Relaxed point defects in La2SrAl2O7 (Cmcm)

Each is one defect in a periodic cell, named by the atoms that it adds and removes. Nearby atoms may have rearranged, and its site needn't be the most stable one. Unless it was free, the lattice is the bulk crystal's, which may come from another functional.

One interstitial Al atom (Al17La16O56Sr8, charge +3), loosely relaxed in r2SCAN:
97
Lattice="0 0 10.6807 2.668 -10.0503 5.3404 10.6722 0 5.3404" pbc="T T T"
O 1.309 -3.087 2.68
O 2.662 -5.02 3.894
Al 2.678 -3.089 3.969
La 5.34 -1.402 4.043
O 2.645 -1.151 4.014
O 3.969 -6.895 5.335
O 1.325 -3.158 5.321
O 4.032 -3.167 5.279
O 6.652 -3.12 5.345
La 2.695 -8.662 6.629
La 2.655 -5.005 6.65
Al 5.328 -3.176 6.63
Sr 2.645 -1.353 6.639
O 10.687 -1.05 6.64
O 5.328 -8.863 6.704
Al 5.284 -6.902 6.671
O 5.358 -5.036 6.654
La 8.008 -4.944 6.696
Al 10.663 -3.086 6.705
Sr 7.993 -1.314 6.664
O 5.296 -1.083 6.652
O 9.312 -6.972 8.003
O 3.985 -6.885 7.999
O 1.311 -3.163 8.019
O 3.973 -3.214 7.961
O 6.637 -3.112 8.032
O 6.647 -6.848 8.068
O 9.319 -2.974 8.078
La 5.119 -1.576 9.171
O 2.679 -8.964 9.325
Al 2.695 -6.891 9.336
O 8.069 -5.005 9.315
La 10.685 -5.031 9.342
Al 2.614 -3.16 9.345
O 2.677 -1.199 9.326
O 7.964 -8.982 9.383
Sr 5.31 -8.711 9.382
Sr 10.663 -8.723 9.363
Al 8.016 -6.878 9.39
La 5.329 -5.1 9.357
O 2.656 -5.022 9.372
Al 7.977 -3.124 9.401
La 10.739 -1.379 9.368
O 7.753 -1.005 9.614
O 12.012 -6.887 10.628
O 3.992 -6.904 10.693
O 6.705 -6.88 10.728
O 9.314 -6.92 10.694
O 4.027 -3.162 10.671
O 6.646 -3.246 10.684
O 1.298 -3.145 10.68
O 9.353 -3.096 10.695
O 5.622 -0.884 11.74
O 5.321 -8.907 12.001
O 10.697 -8.865 11.989
La 2.728 -8.667 11.99
La 8.013 -8.662 11.976
Al 5.346 -6.982 12.046
Al 10.684 -6.915 11.961
La 2.655 -5.01 12.015
La 8.023 -5.037 12.039
O 10.653 -5.033 11.99
Al 5.369 -3.23 12.004
Al 10.703 -3.154 12.019
Sr 2.66 -1.34 11.998
O 10.698 -1.075 12.04
O 5.338 -5.082 12.111
Sr 8.193 -1.53 12.236
O 3.982 -6.97 13.343
O 9.325 -6.914 13.349
O 12.071 -6.853 13.277
O 4.054 -3.015 13.307
O 6.733 -7.054 13.392
O 9.398 -3.193 13.421
O 6.647 -3.094 13.367
Sr 10.863 -8.503 14.471
O 2.685 -9.003 14.716
Sr 5.322 -8.724 14.704
Al 2.654 -6.953 14.65
Al 8.033 -6.849 14.722
La 5.321 -5.069 14.681
O 7.943 -5.001 14.663
La 10.674 -5.012 14.692
Al 8.001 -3.12 14.736
La 10.692 -1.378 14.726
O 8.044 -1.173 14.722
O 8.304 -9.144 14.941
Al 9.422 -10.048 16.013
O 6.688 -6.93 16.042
O 12.01 -6.918 16.018
O 9.311 -6.805 16.043
O 9.341 -3.174 16.064
O 10.432 -9.057 17.074
Al 10.637 -6.907 17.327
La 7.789 -8.486 17.54
O 10.672 -5.01 17.458
O 11.997 -7.068 18.616

O in place of one Sr atom (Al16La16O57Sr7, charge -2), loosely relaxed in r2SCAN:
96
Lattice="0 0 10.6807 2.668 -10.0503 5.3404 10.6722 0 5.3404" pbc="T T T"
O 1.297 -3.179 2.671
O 2.671 -1.196 3.844
O 2.624 -5.02 4.035
Al 2.655 -3.082 4.027
La 5.245 -1.403 4.083
O 3.984 -6.946 5.338
O 1.271 -3.154 5.299
O 4.052 -3.186 5.3
O 6.668 -3.189 5.326
O 5.327 -8.914 6.671
La 2.692 -8.662 6.669
Al 5.325 -6.986 6.672
O 5.339 -5.063 6.673
La 7.978 -5.019 6.672
La 2.666 -4.885 6.671
Al 5.333 -3.096 6.671
Al 10.666 -3.149 6.671
Sr 8.053 -1.372 6.67
O 5.562 -1.141 6.67
O 10.678 -1.084 6.669
O 6.685 -6.952 8.001
O 3.988 -6.949 8.011
O 9.303 -6.925 8.002
O 1.269 -3.155 8.046
O 4.052 -3.185 8.042
O 6.665 -3.189 8.019
O 9.357 -3.172 8.023
O 8.037 -9.009 9.315
Sr 10.673 -8.731 9.344
Al 7.992 -6.956 9.35
Al 2.671 -6.917 9.341
O 2.627 -5.02 9.305
La 5.328 -5.05 9.321
Al 2.656 -3.082 9.316
Al 7.993 -3.095 9.347
La 5.246 -1.397 9.258
O 8.047 -1.165 9.328
O 2.679 -8.999 9.386
Sr 5.336 -8.797 9.436
La 10.673 -5.05 9.352
O 7.961 -5.047 9.379
La 10.72 -1.404 9.395
O 2.671 -1.197 9.497
O 6.68 -7.028 10.702
O 12.032 -6.959 10.681
O 9.334 -6.924 10.683
O 3.969 -6.833 10.692
O 1.299 -3.182 10.674
O 4.016 -3.211 10.675
O 9.337 -3.183 10.674
O 6.63 -3.092 10.654
O 6.045 -9.802 12.013
O 10.71 -8.913 12.014
O 4.959 -8.788 12.012
La 2.553 -8.713 12.008
La 8.126 -8.733 12.015
Al 10.705 -6.959 12.013
Al 5.33 -6.875 12.013
O 10.7 -5.053 12.013
La 2.65 -4.992 12.011
O 5.445 -5.029 12.012
La 8.025 -5.008 12.012
Al 5.334 -3.115 12.012
Al 10.685 -3.083 12.012
Sr 2.658 -1.37 12.011
Sr 7.958 -1.363 12.011
O 5.286 -1.078 12.012
O 10.497 -1.086 12.011
O 6.684 -7.028 13.319
O 12.039 -6.958 13.339
O 9.337 -6.923 13.345
O 3.973 -6.833 13.338
O 4.013 -3.212 13.347
O 9.336 -3.182 13.348
O 6.629 -3.092 13.371
O 2.682 -8.999 14.64
Sr 5.341 -8.797 14.589
O 7.961 -5.047 14.644
La 10.721 -1.405 14.634
O 8.039 -9.009 14.714
Sr 10.672 -8.73 14.683
Al 7.992 -6.956 14.675
Al 2.67 -6.918 14.685
La 5.327 -5.048 14.704
La 10.673 -5.05 14.673
Al 7.994 -3.095 14.676
O 8.048 -1.165 14.693
O 6.68 -6.951 16.019
O 9.299 -6.922 16.028
O 12.004 -6.933 16.02
O 9.358 -3.174 15.999
O 10.64 -8.903 17.354
La 7.971 -8.691 17.35
Al 10.641 -6.953 17.353
O 10.66 -5.061 17.355
O 12.01 -6.936 18.681

O in place of one Sr atom (Al16La16O57Sr7, charge -1, atomic moments summing to 0.9 μB), relaxed in r2SCAN:
96
Lattice="0 0 10.6807 2.668 -10.0503 5.3404 10.6722 0 5.3404" pbc="T T T"
O 1.308 -3.157 2.673
O 2.699 -1.173 3.868
O 2.651 -5.031 4.001
Al 2.664 -3.075 4.029
La 5.27 -1.398 4.06
O 3.983 -6.932 5.338
O 1.28 -3.167 5.293
O 4.055 -3.192 5.3
O 6.664 -3.176 5.323
O 5.312 -8.904 6.672
La 2.676 -8.665 6.671
Al 5.324 -6.964 6.672
O 5.351 -5.056 6.671
La 7.979 -5.004 6.671
La 2.666 -4.89 6.672
Al 5.33 -3.087 6.672
Al 10.672 -3.133 6.672
Sr 8.047 -1.373 6.671
O 5.547 -1.122 6.67
O 10.666 -1.078 6.667
O 6.684 -6.956 8.001
O 3.984 -6.932 8.006
O 9.3 -6.919 7.998
O 1.282 -3.167 8.049
O 4.056 -3.194 8.045
O 6.664 -3.177 8.021
O 9.36 -3.179 8.023
O 8.024 -9.008 9.338
Sr 5.324 -8.753 9.309
Sr 10.666 -8.728 9.345
Al 2.67 -6.928 9.342
La 10.677 -5.051 9.349
O 2.652 -5.031 9.345
La 5.332 -5.033 9.315
Al 2.666 -3.075 9.314
Al 7.997 -3.096 9.347
La 5.273 -1.4 9.284
O 8.052 -1.165 9.335
O 2.674 -9.001 9.366
Al 7.989 -6.953 9.352
O 7.954 -5.049 9.379
La 10.706 -1.402 9.386
O 2.706 -1.173 9.474
O 6.672 -7.046 10.708
O 12.031 -6.955 10.683
O 3.988 -6.929 10.703
O 9.324 -6.922 10.686
O 1.308 -3.156 10.67
O 4.02 -3.188 10.677
O 9.346 -3.185 10.672
O 6.637 -3.105 10.661
O 5.877 -9.938 12.009
O 5.005 -8.887 12.014
O 10.674 -8.906 12.012
La 2.504 -8.704 12.015
La 8.138 -8.725 12.011
Al 5.344 -6.85 12.012
Al 10.699 -6.947 12.012
O 10.699 -5.05 12.012
La 2.647 -4.976 12.013
O 5.408 -5.028 12.012
La 8.041 -4.993 12.012
Al 5.335 -3.108 12.012
Al 10.698 -3.085 12.012
Sr 2.658 -1.362 12.012
Sr 7.966 -1.362 12.01
O 5.301 -1.064 12.009
O 10.508 -1.087 12.008
O 6.672 -7.047 13.316
O 12.031 -6.955 13.341
O 3.987 -6.928 13.321
O 9.325 -6.923 13.338
O 4.02 -3.188 13.349
O 9.346 -3.184 13.353
O 6.637 -3.105 13.364
O 7.954 -5.049 14.645
La 10.708 -1.402 14.633
O 2.673 -9.002 14.664
O 8.022 -9.007 14.693
Sr 5.319 -8.753 14.716
Sr 10.665 -8.731 14.678
Al 7.99 -6.953 14.672
Al 2.669 -6.929 14.682
La 5.332 -5.034 14.709
La 10.678 -5.049 14.674
Al 7.998 -3.096 14.677
O 8.055 -1.166 14.688
O 6.684 -6.957 16.023
O 9.301 -6.919 16.025
O 12.01 -6.938 16.023
O 9.361 -3.18 16.001
O 10.637 -8.901 17.351
La 7.999 -8.684 17.356
Al 10.642 -6.942 17.353
O 10.68 -5.053 17.352
O 12.011 -6.938 18.681

O in place of one La atom (Al16La15O57Sr8, charge -1), loosely relaxed in r2SCAN:
96
Lattice="0 0 10.6807 2.668 -10.0503 5.3404 10.6722 0 5.3404" pbc="T T T"
O 1.298 -3.122 2.656
O 2.684 -4.999 3.993
Al 2.664 -3.099 4.003
La 5.354 -1.38 3.999
O 2.634 -1.153 4.002
O 4.038 -6.865 5.295
O 1.306 -3.127 5.32
O 4.032 -3.105 5.317
O 6.656 -3.136 5.337
O 10.194 -0.064 6.136
O 5.622 -8.887 6.674
Al 5.298 -7.012 6.668
La 2.676 -5.173 6.673
O 5.323 -5.026 6.677
La 7.964 -5.024 6.671
Al 10.661 -3.223 6.666
Al 5.32 -3.132 6.675
Sr 2.677 -1.353 6.675
Sr 7.97 -1.305 6.668
O 5.342 -1.064 6.668
O 10.82 -1.126 6.82
O 4.035 -6.873 8.041
O 6.713 -6.858 7.999
O 9.332 -6.936 8.003
O 1.32 -3.161 8.018
O 4.031 -3.095 8.03
O 6.651 -3.138 8.018
O 9.363 -3.083 8.005
Sr 5.3 -8.709 9.292
Al 2.668 -7.007 9.295
Al 8.014 -6.926 9.337
La 5.32 -5.066 9.328
O 8.054 -4.993 9.341
Al 2.67 -3.098 9.337
Al 8.015 -3.08 9.339
La 5.354 -1.383 9.337
O 7.989 -1.141 9.332
O 7.988 -8.979 9.355
Sr 10.727 -8.713 9.399
La 10.695 -5.072 9.364
O 2.698 -5.007 9.363
La 10.697 -1.35 9.407
O 2.613 -1.149 9.35
O 2.665 -8.988 9.567
O 11.974 -6.851 10.636
O 3.988 -6.903 10.694
O 6.69 -6.886 10.68
O 9.303 -6.895 10.687
O 1.311 -3.135 10.68
O 4.027 -3.091 10.669
O 6.661 -3.125 10.668
O 9.363 -3.09 10.672
O 5.367 -8.883 12.012
O 10.415 -8.878 12.013
La 7.967 -8.652 12.014
La 2.668 -8.643 12.005
Al 10.714 -6.991 12.01
Al 5.339 -6.945 12.012
La 2.688 -5.025 12.011
O 5.318 -5.021 11.997
La 8.021 -4.996 12.014
O 10.635 -5.029 12.003
Al 5.345 -3.118 12.011
Al 10.688 -3.138 12.016
Sr 2.714 -1.303 12.019
Sr 7.999 -1.322 12.021
O 5.368 -1.074 12.016
O 10.696 -1.082 12.033
O 3.992 -6.885 13.326
O 6.693 -6.879 13.339
O 9.304 -6.895 13.335
O 11.973 -6.848 13.383
O 6.655 -3.155 13.357
O 4.023 -3.101 13.353
O 9.362 -3.102 13.358
O 2.671 -8.949 14.439
Sr 10.714 -8.707 14.64
La 10.687 -1.35 14.631
O 7.984 -8.987 14.667
Sr 5.301 -8.703 14.731
Al 2.674 -6.976 14.723
Al 8.01 -6.921 14.686
La 5.317 -5.062 14.695
La 10.696 -5.075 14.656
O 8.06 -4.991 14.704
Al 8.013 -3.083 14.687
O 7.931 -1.151 14.654
O 6.708 -6.863 16.02
O 9.325 -6.95 16.02
O 12.028 -6.879 16.027
O 9.373 -3.028 16.017
O 10.617 -5.05 17.332
O 10.723 -8.893 17.356
La 8.012 -8.657 17.355
Al 10.674 -6.969 17.35
O 12.032 -6.861 18.664

O in place of one La atom (Al16La15O57Sr8, charge -3), loosely relaxed in r2SCAN:
96
Lattice="0 0 10.6807 2.668 -10.0503 5.3404 10.6722 0 5.3404" pbc="T T T"
O 1.318 -3.251 2.684
Al 2.664 -3.113 4.006
La 5.347 -1.384 3.985
O 2.622 -1.158 3.981
O 2.711 -5.015 4.06
O 4.043 -6.89 5.304
O 1.313 -3.129 5.33
O 4.037 -3.08 5.314
O 6.661 -3.081 5.337
O 10.672 -0.237 5.972
O 5.35 -5.012 6.644
O 5.633 -8.884 6.697
Al 5.306 -7.008 6.671
La 2.673 -5.191 6.666
La 7.975 -4.993 6.677
Al 10.665 -3.199 6.679
Al 5.336 -3.105 6.668
Sr 2.675 -1.356 6.669
Sr 8.108 -1.244 6.664
O 5.313 -1.062 6.687
O 10.685 -1.275 7.041
O 6.707 -6.853 8.002
O 9.326 -6.887 8.01
O 4.039 -6.848 8.043
O 9.347 -3.223 8.029
O 1.316 -3.144 8.011
O 4.031 -3.138 8.019
O 6.657 -3.104 8.011
O 7.998 -8.981 9.332
Sr 5.283 -8.705 9.291
Al 2.667 -6.994 9.299
La 5.313 -5.059 9.331
Al 2.662 -3.095 9.338
Al 8.007 -3.092 9.339
La 5.321 -1.383 9.322
O 2.699 -1.147 9.298
O 8.052 -1.144 9.328
Sr 10.737 -8.703 9.402
Al 7.999 -6.912 9.351
La 10.693 -5.067 9.363
O 2.661 -4.999 9.373
O 7.957 -5 9.394
La 10.676 -1.332 9.444
O 2.674 -8.98 9.543
O 11.971 -6.876 10.64
O 3.989 -6.88 10.684
O 6.675 -6.941 10.685
O 9.293 -6.878 10.687
O 1.305 -3.07 10.674
O 4.015 -3.09 10.669
O 6.647 -3.066 10.663
O 9.349 -3.127 10.683
O 5.308 -8.889 12.029
O 10.375 -8.875 12.035
La 7.998 -8.655 12.026
La 2.671 -8.63 11.998
Al 10.7 -7.003 12.011
Al 5.334 -6.947 12.01
La 2.677 -5.007 12.008
O 5.357 -5.008 11.971
La 8.01 -5.002 12.01
O 10.663 -5.035 11.997
Al 10.683 -3.157 12.01
Al 5.329 -3.101 12.008
Sr 2.568 -1.26 12.001
Sr 7.997 -1.326 12.012
O 5.35 -1.065 12.033
O 10.674 -1.083 12.001
O 3.992 -6.838 13.324
O 9.294 -6.847 13.348
O 4.014 -3.12 13.349
O 9.346 -3.141 13.344
O 6.679 -6.885 13.35
O 11.972 -6.856 13.382
O 6.65 -3.136 13.357
O 2.66 -8.926 14.38
Sr 10.719 -8.698 14.631
La 10.677 -1.324 14.581
O 7.961 -1.135 14.634
O 7.994 -8.989 14.666
Sr 5.269 -8.712 14.74
Al 2.672 -6.987 14.721
Al 8.002 -6.909 14.692
La 5.311 -5.064 14.702
La 10.694 -5.063 14.67
O 8.021 -4.983 14.738
Al 8.009 -3.076 14.694
O 9.322 -6.956 16.018
O 6.705 -6.882 16.023
O 12.026 -6.894 16.025
O 9.365 -3.029 16.013
Al 10.671 -6.952 17.343
O 10.628 -5.044 17.262
O 10.704 -8.884 17.379
La 8.004 -8.654 17.363
O 12.021 -6.814 18.664

O in place of one La atom (Al16La15O57Sr8, charge -2, atomic moments summing to 0.9 μB), loosely relaxed in r2SCAN:
96
Lattice="0 0 10.6807 2.668 -10.0503 5.3404 10.6722 0 5.3404" pbc="T T T"
O 1.301 -3.119 2.656
O 2.678 -5 3.998
Al 2.665 -3.101 4.005
La 5.355 -1.383 3.996
O 2.642 -1.151 4.003
O 4.036 -6.871 5.297
O 1.307 -3.128 5.32
O 4.031 -3.104 5.317
O 6.655 -3.124 5.335
O 10.224 -0.052 6.162
O 5.616 -8.896 6.67
Al 5.296 -7.018 6.669
La 2.676 -5.186 6.671
O 5.327 -5.023 6.672
La 7.963 -5.015 6.675
Al 10.663 -3.225 6.666
Al 5.319 -3.129 6.672
Sr 2.676 -1.354 6.676
Sr 7.962 -1.301 6.668
O 5.33 -1.066 6.667
O 10.83 -1.097 6.851
O 4.036 -6.875 8.04
O 6.713 -6.863 7.998
O 9.331 -6.934 8.004
O 1.315 -3.147 8.018
O 4.03 -3.099 8.028
O 6.653 -3.125 8.012
O 9.368 -3.074 8.005
O 7.987 -8.985 9.35
Sr 5.295 -8.706 9.29
Al 2.672 -7.004 9.295
Al 8.011 -6.92 9.34
La 5.314 -5.069 9.325
O 8.04 -4.989 9.333
Al 2.664 -3.101 9.337
Al 8.017 -3.083 9.335
La 5.35 -1.386 9.335
O 2.626 -1.147 9.347
O 7.996 -1.141 9.339
Sr 10.725 -8.715 9.4
La 10.694 -5.079 9.364
O 2.69 -5.003 9.354
La 10.694 -1.346 9.43
O 2.663 -8.993 9.554
O 11.975 -6.865 10.639
O 3.99 -6.898 10.688
O 6.688 -6.893 10.679
O 9.302 -6.887 10.683
O 1.307 -3.12 10.68
O 4.026 -3.095 10.667
O 6.661 -3.119 10.665
O 9.36 -3.106 10.674
O 5.358 -8.886 12.018
O 10.402 -8.891 12.019
La 2.672 -8.64 12.007
La 7.986 -8.648 12.017
Al 10.707 -7.007 12.01
Al 5.336 -6.947 12.009
La 2.689 -5.03 12.008
O 5.327 -5.019 11.992
La 8.022 -5.004 12.01
O 10.648 -5.03 12.005
Al 5.346 -3.125 12.009
Al 10.688 -3.144 12.016
Sr 2.723 -1.309 12.018
Sr 7.999 -1.328 12.017
O 5.364 -1.074 12.014
O 10.689 -1.085 12.021
O 3.992 -6.875 13.327
O 6.689 -6.873 13.345
O 9.301 -6.879 13.341
O 11.975 -6.856 13.38
O 6.658 -3.153 13.354
O 4.024 -3.107 13.352
O 9.363 -3.107 13.358
O 2.675 -8.966 14.434
Sr 10.716 -8.705 14.631
La 10.689 -1.346 14.613
O 7.984 -8.99 14.672
Sr 5.295 -8.702 14.727
Al 2.672 -6.989 14.72
Al 8.011 -6.912 14.686
La 5.313 -5.066 14.695
La 10.699 -5.077 14.656
O 8.057 -4.984 14.719
Al 8.014 -3.081 14.688
O 7.942 -1.147 14.651
O 6.71 -6.863 16.022
O 9.327 -6.949 16.021
O 12.027 -6.874 16.027
O 9.374 -3.01 16.023
Al 10.676 -6.972 17.35
O 10.613 -5.05 17.332
O 10.718 -8.898 17.355
La 8.01 -8.657 17.355
O 12.027 -6.86 18.667

O in place of one Al atom (Al15La16O57Sr8, charge +1), loosely relaxed in r2SCAN:
96
Lattice="0 0 10.6807 2.668 -10.0503 5.3404 10.6722 0 5.3404" pbc="T T T"
O 1.281 -3.156 2.686
La 5.337 -1.504 3.78
Al 2.621 -3.107 4.043
O 2.589 -1.154 4.011
O 2.6 -5.043 4.085
O 3.973 -6.939 5.338
O 1.263 -3.12 5.323
O 3.996 -3.115 5.386
O 6.681 -3.117 5.384
Al 5.326 -6.968 6.636
La 2.659 -5.032 6.633
O 5.33 -5.043 6.645
La 8.014 -5.016 6.631
Sr 2.686 -1.353 6.648
Sr 7.997 -1.333 6.646
O 5.293 -8.89 6.678
La 2.679 -8.675 6.685
Al 5.339 -3.094 6.684
Al 10.7 -3.114 6.66
O 10.689 -1.065 6.661
O 5.347 -1.08 6.773
O 3.981 -6.904 8
O 6.675 -6.891 8.004
O 9.33 -6.879 8.013
O 1.301 -3.125 7.973
O 9.368 -3.132 7.971
O 4.039 -3.167 8.077
O 6.647 -3.174 8.054
La 5.345 -5.124 9.201
Al 2.579 -3.119 9.223
Al 8.082 -3.121 9.229
O 2.67 -8.985 9.338
Sr 5.351 -8.741 9.311
Sr 10.66 -8.72 9.341
La 10.702 -1.379 9.341
La 5.341 -1.315 9.335
O 7.995 -8.963 9.358
Al 2.677 -6.922 9.361
Al 7.999 -6.926 9.365
La 10.669 -5.078 9.355
O 2.7 -4.992 9.384
O 7.982 -4.999 9.375
O 2.768 -1.231 9.39
O 7.921 -1.221 9.372
O 12.021 -6.982 10.697
O 4.015 -6.932 10.707
O 6.653 -6.904 10.708
O 9.314 -6.922 10.689
O 1.398 -3.124 10.673
O 6.551 -3.115 10.725
O 9.287 -3.13 10.665
O 4.174 -3.14 10.783
O 5.298 -3.403 11.65
O 5.321 -4.799 11.842
O 10.64 -8.905 12.045
La 2.603 -8.696 12.011
La 8.053 -8.703 11.975
Al 5.335 -7.173 12.004
Al 10.671 -6.966 12.016
O 10.672 -5.043 11.98
Al 10.646 -3.116 11.999
Sr 2.734 -1.353 12.048
Sr 7.929 -1.362 12.046
O 10.646 -1.071 12.004
O 5.335 -0.781 12.025
O 5.348 -8.975 12.053
La 2.617 -5.003 12.074
La 8.039 -4.992 12.064
O 9.311 -6.897 13.331
O 4.021 -6.831 13.302
O 6.649 -6.816 13.294
O 12.028 -6.904 13.352
O 9.393 -3.162 13.364
O 3.921 -3.213 13.474
O 6.752 -3.204 13.475
O 2.705 -8.973 14.623
O 7.981 -8.942 14.592
Sr 5.341 -8.728 14.707
Sr 10.673 -8.719 14.689
Al 2.674 -6.938 14.688
Al 7.997 -6.935 14.67
La 10.667 -5.082 14.689
La 5.341 -4.978 14.678
Al 8.052 -3.107 14.72
La 10.639 -1.374 14.676
O 8.101 -1.15 14.697
O 8.066 -5.042 14.758
O 9.342 -6.952 16.018
O 6.68 -6.931 16.005
O 12.043 -6.923 16.03
O 9.415 -3.128 16.001
O 10.693 -5.04 17.322
O 10.731 -8.89 17.375
La 8.008 -8.604 17.374
Al 10.682 -6.958 17.352
O 12.041 -6.9 18.681

O in place of one Al atom (Al15La16O57Sr8, charge -1), loosely relaxed in r2SCAN:
96
Lattice="0 0 10.6807 2.668 -10.0503 5.3404 10.6722 0 5.3404" pbc="T T T"
O 1.269 -3.155 2.706
La 5.339 -1.509 3.731
Al 2.626 -3.096 4.042
O 2.574 -1.146 4.031
O 2.638 -5.052 4.055
O 1.283 -3.142 5.336
O 3.962 -6.938 5.357
O 3.994 -3.121 5.384
O 6.666 -3.126 5.352
Al 5.326 -6.966 6.63
La 2.677 -5.015 6.639
La 8.002 -4.996 6.633
Sr 8.002 -1.333 6.644
O 5.286 -8.881 6.675
La 2.662 -8.673 6.693
O 5.328 -5.046 6.678
Al 5.34 -3.095 6.676
Al 10.695 -3.139 6.675
Sr 2.682 -1.342 6.66
O 10.678 -1.073 6.683
O 5.353 -1.064 6.781
O 3.982 -6.906 8.003
O 6.681 -6.903 7.999
O 9.333 -6.858 8.014
O 1.33 -3.176 7.996
O 6.668 -3.162 7.996
O 9.356 -3.172 7.994
O 4.053 -3.149 8.065
La 5.365 -5.173 9.22
O 2.641 -9.003 9.314
O 8.018 -8.973 9.349
Sr 5.344 -8.74 9.335
Al 2.636 -3.101 9.273
Al 8.03 -3.105 9.264
La 10.663 -1.389 9.346
La 5.377 -1.304 9.312
O 2.668 -1.167 9.315
O 8.038 -1.145 9.277
Sr 10.663 -8.717 9.351
Al 2.679 -6.926 9.367
Al 8.015 -6.936 9.362
La 10.657 -5.066 9.363
O 2.757 -4.994 9.429
O 7.96 -5.01 9.391
O 6.718 -2.895 10.611
O 3.986 -7.006 10.686
O 6.69 -6.957 10.678
O 9.324 -6.927 10.685
O 12.022 -6.946 10.708
O 1.374 -3.116 10.685
O 9.314 -3.12 10.671
O 3.968 -2.858 10.711
O 5.151 -3.541 11.089
O 5.368 -8.95 12.015
O 10.678 -8.887 12.043
La 2.629 -8.678 12.024
La 8.033 -8.681 11.986
Al 5.333 -7.074 12.016
Al 10.659 -6.936 12.018
O 10.673 -5.036 11.986
Al 10.657 -3.136 12.013
O 10.664 -1.074 12.025
La 2.74 -4.977 12.098
La 7.878 -4.928 12.063
Sr 2.691 -1.312 12.099
Sr 7.938 -1.345 12.065
O 5.331 -0.752 12.097
O 5.305 -5.26 12.174
O 6.718 -6.986 13.337
O 9.331 -6.904 13.342
O 3.95 -7.033 13.358
O 12.039 -6.868 13.358
O 6.758 -3.181 13.436
O 9.407 -3.151 13.379
O 3.908 -3.175 13.456
La 5.339 -4.972 14.604
O 2.642 -9.023 14.725
O 8.043 -8.98 14.673
Sr 5.342 -8.715 14.697
Sr 10.683 -8.693 14.687
Al 2.661 -6.961 14.704
Al 8.015 -6.947 14.677
La 10.672 -5.067 14.689
O 8.043 -5.043 14.726
Al 8.044 -3.099 14.708
La 10.681 -1.384 14.689
O 8.097 -1.149 14.703
O 6.687 -6.921 16.014
O 9.35 -6.913 16.023
O 12.044 -6.922 16.031
O 9.393 -3.141 16.013
O 10.698 -5.037 17.328
O 10.719 -8.875 17.376
La 8.024 -8.591 17.372
Al 10.699 -6.934 17.357
O 12.028 -6.902 18.698

O in place of one Al atom (Al15La16O57Sr8, charge -3), loosely relaxed in r2SCAN:
96
Lattice="0 0 10.6807 2.668 -10.0503 5.3404 10.6722 0 5.3404" pbc="T T T"
O 1.292 -3.177 2.67
O 2.781 -4.991 3.975
La 5.489 -1.415 4.04
O 2.502 -1.165 4.043
Al 2.622 -3.065 4.06
O 3.971 -6.96 5.34
O 1.321 -3.21 5.347
O 4.031 -3.077 5.335
O 6.687 -3.19 5.392
O 5.359 -8.899 6.657
La 2.634 -8.665 6.655
Al 5.315 -6.939 6.673
La 2.71 -5.016 6.673
O 5.27 -5.045 6.66
La 7.977 -5.019 6.688
Al 10.66 -3.187 6.667
Al 5.332 -3.126 6.691
Sr 8.005 -1.355 6.703
Sr 2.69 -1.338 6.681
O 5.386 -1.072 6.668
O 10.658 -1.054 6.679
O 3.959 -6.984 7.973
O 9.347 -6.964 8.005
O 6.666 -6.866 8.022
O 1.316 -3.178 7.99
O 6.656 -3.189 8.008
O 9.365 -3.156 8.003
O 3.993 -3.126 7.971
O 2.623 -9.013 9.326
O 8.001 -8.995 9.331
Sr 5.349 -8.732 9.317
Sr 10.688 -8.71 9.337
Al 2.666 -6.965 9.323
O 2.667 -5.069 9.277
O 8.104 -5.055 9.316
La 10.665 -5.083 9.347
Al 2.631 -3.116 9.284
Al 8.044 -3.124 9.315
La 10.666 -1.388 9.344
O 8.081 -1.177 9.294
O 2.53 -1.142 9.309
Al 8.017 -6.942 9.36
La 5.334 -4.968 9.473
La 5.361 -1.485 9.537
O 3.898 -3.177 10.545
O 1.258 -3.183 10.637
O 6.756 -3.217 10.579
O 3.971 -7.026 10.657
O 9.341 -6.976 10.679
O 6.711 -6.939 10.683
O 12.037 -6.883 10.671
O 9.404 -3.134 10.659
O 5.803 -0.56 11.541
La 2.823 -4.929 11.948
Sr 2.548 -1.335 11.909
O 5.431 -8.921 12.017
O 10.725 -8.915 11.996
La 2.627 -8.681 12.015
La 8.013 -8.681 12.046
Al 5.336 -7.02 12.002
Al 10.652 -6.953 12.01
O 5.259 -5.199 11.985
O 10.655 -5.063 12.02
La 7.815 -4.884 12.011
Al 10.675 -3.175 12.013
Sr 7.952 -1.419 12.013
O 10.71 -1.082 12.01
O 4.564 -2.021 12.785
O 3.976 -7.031 13.337
O 9.344 -6.963 13.347
O 12.015 -6.952 13.326
O 6.695 -6.863 13.348
O 3.948 -3.196 13.435
O 9.4 -3.136 13.379
O 6.763 -3.268 13.503
O 7.938 -8.939 14.556
La 5.387 -4.999 14.587
O 2.62 -9.016 14.701
Sr 10.645 -8.765 14.712
Sr 5.346 -8.709 14.68
Al 8.021 -6.957 14.67
Al 2.689 -6.901 14.667
La 10.673 -5.102 14.668
Al 8.061 -3.15 14.734
La 10.666 -1.401 14.658
O 8.013 -1.155 14.711
O 8.138 -5.07 14.776
O 9.343 -7.028 16.033
O 6.681 -6.886 16.021
O 12.031 -6.902 16.008
O 9.358 -3.099 16.034
O 10.592 -5.067 17.326
O 10.884 -8.887 17.401
La 7.985 -8.583 17.356
Al 10.71 -6.955 17.356
O 12.043 -6.853 18.692
